Relaxed structures: Pm-3m Ni3Ge(100) on Fm-3m Ca(100)

5 cells of Ni3Ge(100) on 4 of Ca(100), with [02-1] along [011]; the film is strained by −0.3% and −0.3% in the plane and +0.4% along its normal. The learned potential PET-MAD placed the film on the substrate, for up to three pairs of terminations. DFT then relaxed up to 6 Å on each side of the interface, with the rest of the substrate held and the rest of the film rigid, and the same atoms of each slab alone.

The interface (20 Ca, 20 Ge and 60 Ni atoms), relaxed in r2SCAN+rVV10:
100
Lattice="7.8559 0 0 0 7.8559 0 0 0 40.32" pbc="T T F"
Ca 3.927 3.919 7.379
Ca 7.855 3.919 7.379
Ca 3.927 7.847 7.379
Ca 7.855 7.847 7.379
Ca 1.961 1.96 10.063
Ca 5.889 1.96 10.063
Ca 1.961 5.888 10.063
Ca 5.889 5.888 10.063
Ca 0 0 12.823
Ca 3.928 0 12.823
Ca 0 3.928 12.823
Ca 3.928 3.928 12.823
Ca 1.958 1.954 15.568
Ca 5.881 1.964 15.583
Ca 1.965 5.884 15.585
Ca 5.893 5.895 15.581
Ca 7.783 0.063 18.498
Ca 0.04 3.917 18.494
Ca 4.014 3.888 18.496
Ca 3.843 7.777 18.5
Ni 6.106 2.93 20.639
Ni 2.156 6.878 20.64
Ni 5.417 0.583 20.678
Ni 2.99 1.433 20.672
Ni 0.639 2.113 20.69
Ni 1.492 4.512 20.732
Ni 6.905 5.35 20.679
Ni 4.555 6.041 20.656
Ni 3.772 3.717 20.951
Ni 7.702 7.641 20.952
Ge 3.775 7.665 22.323
Ge 6.915 1.415 22.446
Ni 7.696 3.729 22.375
Ge 5.395 4.517 22.432
Ge 0.657 6.037 22.444
Ni 1.489 0.58 22.461
Ni 4.588 2.089 22.46
Ge 2.165 2.916 22.461
Ni 3.008 5.383 22.466
Ni 6.056 6.857 22.468
Ni 5.352 0.576 24.216
Ni 3.004 1.366 24.212
Ni 0.628 2.153 24.19
Ni 6.137 2.95 24.193
Ni 3.782 3.724 24.161
Ni 1.426 4.503 24.184
Ni 6.932 5.297 24.189
Ni 4.561 6.08 24.223
Ni 2.209 6.875 24.218
Ni 7.707 7.652 24.162
Ni 1.424 0.583 25.959
Ge 6.924 1.368 25.959
Ni 4.567 2.154 25.959
Ge 2.21 2.94 25.959
Ni 7.709 3.725 25.959
Ge 5.352 4.511 25.959
Ni 2.996 5.296 25.959
Ge 0.639 6.082 25.959
Ni 6.138 6.868 25.959
Ge 3.781 7.653 25.959
Ni 5.352 0.583 27.727
Ni 2.996 1.368 27.727
Ni 0.639 2.154 27.727
Ni 6.138 2.94 27.727
Ni 3.781 3.725 27.727
Ni 1.424 4.511 27.727
Ni 6.924 5.296 27.727
Ni 4.567 6.082 27.727
Ni 2.21 6.868 27.727
Ni 7.709 7.653 27.727
Ni 1.424 0.583 29.488
Ge 6.924 1.367 29.468
Ni 4.566 2.154 29.488
Ge 2.211 2.939 29.468
Ni 7.708 3.725 29.488
Ge 5.353 4.51 29.468
Ni 2.995 5.297 29.488
Ge 0.64 6.081 29.468
Ni 6.137 6.868 29.488
Ge 3.782 7.652 29.468
Ni 5.353 0.584 31.25
Ni 0.64 2.155 31.25
Ni 3.782 3.727 31.25
Ni 6.924 5.298 31.25
Ni 2.211 6.869 31.25
Ni 2.996 1.369 31.251
Ni 6.138 2.94 31.251
Ni 1.425 4.511 31.251
Ni 4.567 6.082 31.251
Ni 7.71 7.653 31.251
Ni 1.427 0.584 32.974
Ge 6.926 1.368 32.964
Ni 4.57 2.155 32.974
Ge 2.212 2.939 32.964
Ni 7.712 3.726 32.974
Ge 5.354 4.511 32.964
Ni 2.998 5.297 32.974
Ge 0.641 6.082 32.964
Ni 6.141 6.868 32.974
Ge 3.783 7.653 32.964

The strained slab of Pm-3m Ni3Ge(100) alone (20 Ge and 60 Ni atoms), relaxed in r2SCAN+rVV10:
80
Lattice="7.8559 0 0 0 7.8559 0 0 0 25.6" pbc="T T F"
Ni 5.351 0.581 6.683
Ni 2.994 1.366 6.683
Ni 0.637 2.152 6.683
Ni 6.136 2.937 6.683
Ni 3.78 3.723 6.683
Ni 1.423 4.508 6.683
Ni 6.922 5.294 6.683
Ni 4.565 6.08 6.683
Ni 2.208 6.865 6.683
Ni 7.707 7.651 6.683
Ge 6.922 1.366 8.341
Ge 2.208 2.937 8.341
Ge 5.351 4.509 8.341
Ge 0.637 6.08 8.341
Ge 3.779 7.651 8.341
Ni 1.422 0.581 8.381
Ni 4.565 2.152 8.381
Ni 7.707 3.723 8.381
Ni 2.994 5.294 8.381
Ni 6.136 6.865 8.381
Ni 5.35 0.581 10.125
Ni 2.994 1.366 10.125
Ni 0.637 2.152 10.125
Ni 6.136 2.937 10.125
Ni 3.779 3.723 10.125
Ni 1.422 4.508 10.125
Ni 6.922 5.294 10.125
Ni 4.565 6.08 10.125
Ni 2.208 6.865 10.125
Ni 7.707 7.651 10.125
Ni 1.422 0.58 11.887
Ge 6.921 1.366 11.887
Ni 4.565 2.151 11.887
Ge 2.208 2.937 11.887
Ni 7.707 3.723 11.887
Ge 5.35 4.508 11.887
Ni 2.993 5.294 11.887
Ge 0.637 6.08 11.887
Ni 6.136 6.865 11.887
Ge 3.779 7.651 11.887
Ni 5.35 0.58 13.655
Ni 2.993 1.366 13.655
Ni 0.637 2.151 13.655
Ni 6.136 2.937 13.655
Ni 3.779 3.723 13.655
Ni 1.422 4.508 13.655
Ni 6.921 5.294 13.655
Ni 4.565 6.08 13.655
Ni 2.208 6.865 13.655
Ni 7.707 7.651 13.655
Ni 1.422 0.581 15.416
Ge 6.922 1.365 15.396
Ni 4.564 2.152 15.416
Ge 2.209 2.936 15.396
Ni 7.706 3.723 15.416
Ge 5.351 4.507 15.396
Ni 2.993 5.294 15.416
Ge 0.637 6.079 15.396
Ni 6.135 6.865 15.416
Ge 3.78 7.65 15.396
Ni 5.351 0.582 17.178
Ni 2.994 1.366 17.179
Ni 0.637 2.153 17.178
Ni 6.136 2.937 17.179
Ni 3.78 3.724 17.178
Ni 1.423 4.508 17.179
Ni 6.922 5.295 17.178
Ni 4.565 6.08 17.179
Ni 2.209 6.866 17.178
Ni 7.707 7.651 17.179
Ni 1.425 0.581 18.902
Ge 6.923 1.366 18.892
Ni 4.567 2.152 18.902
Ge 2.21 2.937 18.892
Ni 7.71 3.723 18.902
Ge 5.352 4.508 18.892
Ni 2.996 5.295 18.902
Ge 0.639 6.079 18.892
Ni 6.139 6.866 18.902
Ge 3.781 7.65 18.892

The interface (20 Ca, 20 Ge and 60 Ni atoms), relaxed in r2SCAN+rVV10:
100
Lattice="7.8559 0 0 0 7.8559 0 0 0 40.32" pbc="T T F"
Ca 3.927 3.919 7.218
Ca 7.855 3.919 7.218
Ca 3.927 7.847 7.218
Ca 7.855 7.847 7.218
Ca 1.961 1.96 9.902
Ca 5.889 1.96 9.902
Ca 1.961 5.888 9.902
Ca 5.889 5.888 9.902
Ca 0 0 12.662
Ca 3.928 0 12.662
Ca 0 3.928 12.662
Ca 3.928 3.928 12.662
Ca 5.879 1.944 15.398
Ca 1.972 5.9 15.403
Ca 1.982 1.982 15.505
Ca 5.883 5.894 15.514
Ca 7.346 3.688 18.414
Ca 0.468 7.687 18.421
Ca 4.399 0.203 18.538
Ca 3.516 4.206 18.501
Ge 2.146 1.41 20.759
Ge 5.333 3.008 20.807
Ni 6.124 5.375 20.788
Ni 7.691 2.19 20.863
Ge 0.658 4.595 20.925
Ge 3.756 6.134 20.894
Ni 1.426 6.916 20.91
Ge 6.819 7.734 20.925
Ni 2.947 3.704 21.015
Ni 4.485 0.701 21.06
Ni 0.608 0.622 22.627
Ni 6.885 3.791 22.59
Ni 4.556 4.57 22.613
Ni 7.671 6.135 22.619
Ni 5.323 6.914 22.645
Ni 6.117 1.459 22.653
Ni 3.735 2.216 22.713
Ni 1.363 2.958 22.66
Ni 2.184 5.337 22.663
Ni 2.946 7.699 22.673
Ni 4.544 0.628 24.424
Ge 2.168 1.413 24.43
Ni 7.666 2.209 24.417
Ge 5.319 3.005 24.423
Ni 2.958 3.789 24.425
Ge 0.594 4.556 24.415
Ni 6.109 5.346 24.406
Ge 3.751 6.133 24.428
Ni 1.379 6.908 24.42
Ge 6.894 7.709 24.418
Ni 0.603 0.633 26.186
Ni 6.102 1.419 26.186
Ni 3.746 2.204 26.186
Ni 1.389 2.99 26.186
Ni 6.888 3.775 26.186
Ni 4.531 4.561 26.186
Ni 2.174 5.347 26.186
Ni 7.674 6.132 26.186
Ni 5.317 6.918 26.186
Ni 2.96 7.703 26.186
Ni 4.531 0.633 27.954
Ge 2.174 1.419 27.954
Ni 7.674 2.204 27.954
Ge 5.317 2.99 27.954
Ni 2.96 3.775 27.954
Ge 0.603 4.561 27.954
Ni 6.102 5.347 27.954
Ge 3.746 6.132 27.954
Ni 1.389 6.918 27.954
Ge 6.888 7.703 27.954
Ni 0.602 0.634 29.71
Ni 6.101 1.42 29.711
Ni 3.744 2.205 29.71
Ni 1.388 2.991 29.711
Ni 6.887 3.776 29.71
Ni 4.53 4.562 29.711
Ni 2.173 5.348 29.71
Ni 7.673 6.134 29.711
Ni 5.316 6.919 29.71
Ni 2.959 7.705 29.711
Ni 4.532 0.635 31.469
Ge 2.174 1.419 31.478
Ni 7.674 2.206 31.469
Ge 5.317 2.99 31.478
Ni 2.961 3.777 31.469
Ge 0.603 4.561 31.478
Ni 6.103 5.348 31.469
Ge 3.746 6.133 31.478
Ni 1.389 6.919 31.469
Ge 6.888 7.704 31.478
Ni 0.604 0.634 33.145
Ni 6.105 1.419 33.145
Ni 3.746 2.205 33.145
Ni 1.391 2.99 33.145
Ni 6.889 3.776 33.145
Ni 4.534 4.561 33.145
Ni 2.175 5.347 33.145
Ni 7.676 6.133 33.145
Ni 5.317 6.918 33.145
Ni 2.962 7.704 33.145

The strained slab of Pm-3m Ni3Ge(100) alone (20 Ge and 60 Ni atoms), relaxed in r2SCAN+rVV10:
80
Lattice="7.8559 0 0 0 7.8559 0 0 0 25.6" pbc="T T F"
Ni 4.531 0.635 6.648
Ni 7.673 2.206 6.648
Ni 2.96 3.777 6.648
Ni 6.102 5.348 6.648
Ni 1.389 6.92 6.648
Ge 2.175 1.421 6.686
Ge 5.317 2.992 6.686
Ge 0.603 4.563 6.686
Ge 3.746 6.134 6.686
Ge 6.888 7.705 6.686
Ni 0.603 0.635 8.405
Ni 6.102 1.421 8.405
Ni 3.745 2.206 8.405
Ni 1.389 2.992 8.405
Ni 6.888 3.777 8.405
Ni 4.531 4.563 8.405
Ni 2.174 5.349 8.405
Ni 7.673 6.134 8.405
Ni 5.317 6.92 8.405
Ni 2.96 7.705 8.405
Ni 4.531 0.635 10.165
Ge 2.174 1.421 10.201
Ni 7.673 2.206 10.165
Ge 5.316 2.992 10.201
Ni 2.959 3.777 10.165
Ge 0.603 4.563 10.201
Ni 6.102 5.348 10.165
Ge 3.745 6.134 10.201
Ni 1.388 6.92 10.165
Ge 6.888 7.705 10.201
Ni 0.602 0.635 11.944
Ni 6.102 1.421 11.944
Ni 3.745 2.206 11.944
Ni 1.388 2.992 11.944
Ni 6.887 3.777 11.944
Ni 4.53 4.563 11.944
Ni 2.174 5.348 11.944
Ni 7.673 6.134 11.944
Ni 5.316 6.92 11.944
Ni 2.959 7.705 11.944
Ni 4.53 0.635 13.712
Ge 2.174 1.421 13.712
Ni 7.673 2.206 13.712
Ge 5.316 2.992 13.712
Ni 2.959 3.777 13.712
Ge 0.602 4.563 13.712
Ni 6.102 5.348 13.712
Ge 3.745 6.134 13.712
Ni 1.388 6.92 13.712
Ge 6.887 7.705 13.712
Ni 0.601 0.636 15.468
Ni 6.101 1.422 15.469
Ni 3.744 2.207 15.468
Ni 1.387 2.993 15.469
Ni 6.886 3.778 15.468
Ni 4.529 4.564 15.469
Ni 2.172 5.35 15.468
Ni 7.672 6.135 15.469
Ni 5.315 6.921 15.468
Ni 2.958 7.707 15.469
Ni 4.531 0.636 17.226
Ge 2.174 1.421 17.235
Ni 7.673 2.208 17.226
Ge 5.316 2.992 17.235
Ni 2.96 3.779 17.226
Ge 0.603 4.563 17.235
Ni 6.102 5.35 17.226
Ge 3.745 6.134 17.235
Ni 1.389 6.921 17.226
Ge 6.887 7.706 17.235
Ni 0.603 0.635 18.902
Ni 6.104 1.421 18.902
Ni 3.745 2.207 18.902
Ni 1.39 2.992 18.902
Ni 6.888 3.778 18.902
Ni 4.533 4.563 18.902
Ni 2.174 5.349 18.902
Ni 7.675 6.135 18.902
Ni 5.317 6.92 18.902
Ni 2.962 7.706 18.902
